Relaxed structures: P-4m2 Ga2AsP(112) [zincblende (110)] on F-43m TmNiSb(110)

2 cells of Ga2AsP(112) on 3 of TmNiSb(110), with [11-1] along [1-1-2]; the film is strained by −2.4% and −2.7% in the plane and +1.6% along its normal. The learned potential PET-MAD placed the film on the substrate, for up to three pairs of terminations. DFT then relaxed up to 6 Å on each side of the interface, with the rest of the substrate held and the rest of the film rigid, and the same atoms of each slab alone.

The interface (24 As, 48 Ga, 30 Ni, 24 P, 30 Sb and 30 Tm atoms), relaxed in r2SCAN+rVV10:
186
Lattice="4.4076 6.2332 0 -8.8151 6.2332 0 0 0 60.48" pbc="T T F"
Tm -2.207 3.171 7.949
Tm 2.201 3.171 7.949
Sb -6.612 6.293 7.895
Sb -2.204 6.293 7.895
Sb 2.203 6.293 7.895
Tm -2.207 9.404 7.949
Ni -0.004 1.489 8.148
Ni -4.411 7.723 8.148
Ni -0.004 7.723 8.148
Tm 0 0.003 10.226
Sb -4.41 3.13 10.201
Sb -0.002 3.13 10.201
Ni -2.204 4.648 10.221
Ni 2.203 4.648 10.221
Tm -4.407 6.236 10.226
Tm 0 6.236 10.226
Sb -4.41 9.363 10.201
Ni -2.204 10.881 10.221
Ni 0 1.558 12.47
Tm -2.204 3.117 12.47
Tm 2.204 3.117 12.47
Sb -6.611 6.233 12.47
Sb -2.204 6.233 12.47
Sb 2.204 6.233 12.47
Ni -4.408 7.792 12.47
Ni 0 7.792 12.47
Tm -2.204 9.35 12.47
Tm 0 0 14.674
Sb -4.408 3.117 14.674
Sb 0 3.117 14.674
Ni -6.611 4.675 14.674
Ni -2.204 4.675 14.674
Ni 2.204 4.675 14.674
Tm -4.408 6.233 14.674
Tm 0 6.233 14.674
Sb -4.408 9.35 14.674
Ni 0 1.558 16.878
Tm -2.204 3.117 16.878
Tm 2.204 3.117 16.878
Sb -6.611 6.233 16.878
Sb -2.204 6.233 16.878
Sb 2.204 6.233 16.878
Ni -4.408 7.792 16.878
Ni 0 7.792 16.878
Tm -2.204 9.35 16.878
Tm 0 0 19.081
Sb -4.408 3.117 19.081
Sb 0 3.117 19.081
Ni -6.611 4.675 19.081
Ni -2.204 4.675 19.081
Ni 2.204 4.675 19.081
Tm -4.408 6.233 19.081
Tm 0 6.233 19.081
Sb -4.408 9.35 19.081
Ni 0 1.558 21.285
Tm -2.204 3.117 21.285
Tm 2.204 3.117 21.285
Sb -6.611 6.233 21.285
Sb -2.204 6.233 21.285
Sb 2.204 6.233 21.285
Ni -4.408 7.792 21.285
Ni 0 7.792 21.285
Tm -2.204 9.35 21.285
Tm -0.004 0.008 23.492
Sb -4.375 3.123 23.512
Sb -0.035 3.117 23.504
Ni -6.607 4.685 23.482
Ni -2.201 4.664 23.496
Ni 2.204 4.692 23.465
Tm -4.419 6.238 23.493
Tm 0.017 6.245 23.497
Sb -4.4 9.355 23.467
Sb -2.204 6.291 25.638
Tm -6.597 9.346 25.598
Tm -2.196 9.371 25.65
Ni -0.013 1.547 25.722
Sb -6.65 6.239 25.722
Sb 2.228 6.258 25.72
Ni -4.42 7.815 25.717
Ni 0.042 7.817 25.724
Tm -2.208 3.191 25.85
Sb 0.169 3.096 27.792
Ni 2.27 4.716 27.788
Sb -4.448 9.464 27.781
Ni -2.296 10.956 27.847
Tm -4.376 6.142 27.868
Tm -0.07 6.127 27.913
Sb -0.142 9.253 27.951
Tm -0.006 0.072 28.101
Ni -2.306 3.957 28.982
P -6.266 5.078 30.043
Ga 2.063 5.662 29.97
As -3.991 7.918 30.093
P -2.212 1.885 30.264
Ga -1.79 8.967 30.258
As -0.452 4.908 30.406
Ga -3.783 5.22 30.437
Ga 0.018 2.535 30.472
As 3.391 4.95 32.027
Ga -7.498 5.727 32.024
P -7.442 8.045 32.236
Ga -5.214 8.775 32.16
Ga -3.036 2.5 32.36
As -0.929 8.072 32.363
P -3.166 4.846 32.604
Ga -1.027 5.698 32.566
Ga 0.271 2.577 34.22
As -6.593 4.954 34.207
P -4.257 8.073 34.245
As -1.964 1.738 34.342
P 0.246 4.906 34.336
Ga 2.483 5.587 34.251
Ga -4.357 5.75 34.355
Ga -2.044 8.809 34.357
Ga -0.894 5.702 36.24
Ga -5.302 8.819 36.24
As 1.262 1.804 36.279
Ga -3.122 2.535 36.321
As -3.145 4.921 36.279
Ga -7.529 5.652 36.321
P -0.925 8.031 36.282
P -5.332 11.147 36.282
Ga 2.406 5.694 38.232
Ga -2.002 8.811 38.232
P -2.032 1.79 38.274
Ga 0.178 2.527 38.313
P -6.44 4.906 38.274
As 0.155 4.913 38.271
Ga -4.229 5.644 38.313
As -4.253 8.03 38.271
Ga -3.109 2.569 40.224
Ga -7.517 5.686 40.224
P -3.14 4.898 40.266
As 3.455 4.905 40.263
Ga -0.929 5.636 40.305
P -7.548 8.015 40.266
As -0.953 8.022 40.263
Ga -5.337 8.752 40.305
Ga 0.191 2.561 42.215
Ga -4.217 5.678 42.215
As -2.06 1.78 42.254
As -6.468 4.897 42.254
P 0.16 4.89 42.258
Ga 2.371 5.628 42.297
P -4.247 8.007 42.258
Ga -2.037 8.744 42.297
As 1.24 1.772 44.246
As -3.168 4.889 44.246
Ga -0.917 5.67 44.207
P -0.947 7.999 44.25
Ga -5.324 8.787 44.207
P -5.355 11.116 44.25
Ga -3.144 2.503 44.289
Ga -7.552 5.62 44.289
P -2.055 1.758 46.242
P -6.463 4.874 46.242
As 0.132 4.881 46.238
Ga 2.383 5.662 46.199
As -4.276 7.998 46.238
Ga -2.024 8.779 46.199
Ga 0.156 2.495 46.281
Ga -4.252 5.612 46.281
Ga -3.126 2.547 48.177
As 3.419 4.906 48.245
Ga -0.974 5.633 48.234
Ga -7.534 5.663 48.177
As -0.988 8.022 48.245
Ga -5.381 8.75 48.234
P 1.226 1.765 48.254
P -3.182 4.882 48.254
As -2.061 1.772 50.21
As -6.469 4.889 50.21
P 0.131 4.869 50.174
P -4.276 7.985 50.174
Ga 0.213 2.537 50.285
Ga 2.335 5.612 50.326
Ga -4.194 5.654 50.285
Ga -2.072 8.729 50.326
Ga -3.525 2.762 51.816
Ga -7.932 5.879 51.816
Ga -1.228 5.851 51.779
Ga -5.636 8.968 51.779
P 3.275 4.946 52.397
P -1.133 8.062 52.397
As 1.075 1.91 52.52
As -3.332 5.027 52.52

The strained slab of P-4m2 Ga2AsP(112) [zincblende (110)] alone (24 As, 48 Ga and 24 P atoms), relaxed in r2SCAN+rVV10:
96
Lattice="4.4076 6.2332 0 -8.8151 6.2332 0 0 0 35.84" pbc="T T F"
As -0.034 5.043 6.65
As -4.442 8.159 6.65
P -2.147 1.96 6.769
P -6.555 5.077 6.769
Ga -0.094 2.782 7.399
Ga -4.502 5.899 7.399
Ga 2.036 5.984 7.357
Ga -2.372 9.101 7.357
Ga -3.094 2.627 8.836
Ga -7.501 5.743 8.836
Ga -0.892 5.65 8.892
Ga -5.3 8.766 8.892
P 1.286 1.837 9.001
As 3.463 4.937 8.963
P -3.122 4.954 9.001
As -0.944 8.054 8.963
As -2.069 1.839 10.92
Ga 0.19 2.626 10.941
As -6.477 4.956 10.92
P 0.162 4.957 10.923
Ga -4.218 5.743 10.941
P -4.246 8.074 10.923
Ga 2.382 5.678 11.006
Ga -2.025 8.795 11.006
As 1.263 1.829 12.938
As -3.144 4.946 12.938
P 3.484 4.939 12.942
Ga -0.893 5.727 12.899
P -0.924 8.056 12.942
Ga -5.301 8.843 12.899
Ga -3.12 2.56 12.981
Ga -7.528 5.676 12.981
P -2.031 1.814 14.934
P -6.439 4.931 14.934
As 0.156 4.938 14.93
Ga 2.407 5.719 14.891
As -4.252 8.054 14.93
Ga -2.001 8.835 14.891
Ga 0.18 2.552 14.973
Ga -4.228 5.668 14.973
P 1.269 1.806 16.926
Ga -3.108 2.594 16.883
P -3.139 4.923 16.926
As 3.456 4.93 16.922
Ga -7.516 5.711 16.883
As -0.952 8.046 16.922
Ga -0.928 5.66 16.965
Ga -5.336 8.777 16.965
As -2.059 1.805 18.914
Ga 0.192 2.586 18.875
As -6.467 4.922 18.914
P 0.161 4.915 18.918
Ga -4.216 5.703 18.875
P -4.246 8.032 18.918
Ga 2.372 5.652 18.956
Ga -2.035 8.769 18.956
As 1.241 1.797 20.906
Ga -3.143 2.528 20.948
As -3.167 4.914 20.906
P 3.461 4.907 20.91
Ga -7.551 5.644 20.948
Ga -0.916 5.695 20.867
P -0.946 8.024 20.91
Ga -5.323 8.812 20.867
P -2.054 1.782 22.901
Ga 0.157 2.52 22.94
P -6.461 4.899 22.901
As 0.133 4.906 22.898
Ga -4.25 5.636 22.94
Ga 2.384 5.687 22.859
As -4.274 8.023 22.898
Ga -2.023 8.803 22.859
Ga -3.125 2.572 24.837
Ga -7.533 5.688 24.837
P 1.227 1.79 24.914
P -3.18 4.907 24.914
As 3.42 4.931 24.904
Ga -0.972 5.658 24.894
As -0.987 8.047 24.904
Ga -5.38 8.774 24.894
P 0.132 4.894 26.834
P -4.275 8.01 26.834
As -2.06 1.797 26.869
Ga 0.215 2.562 26.945
As -6.468 4.914 26.869
Ga -4.193 5.678 26.945
Ga 2.336 5.637 26.986
Ga -2.071 8.754 26.986
Ga -1.227 5.876 28.439
Ga -5.635 8.993 28.439
Ga -3.524 2.787 28.476
Ga -7.931 5.904 28.476
P 3.276 4.97 29.056
P -1.131 8.087 29.056
As 1.076 1.935 29.179
As -3.331 5.052 29.179
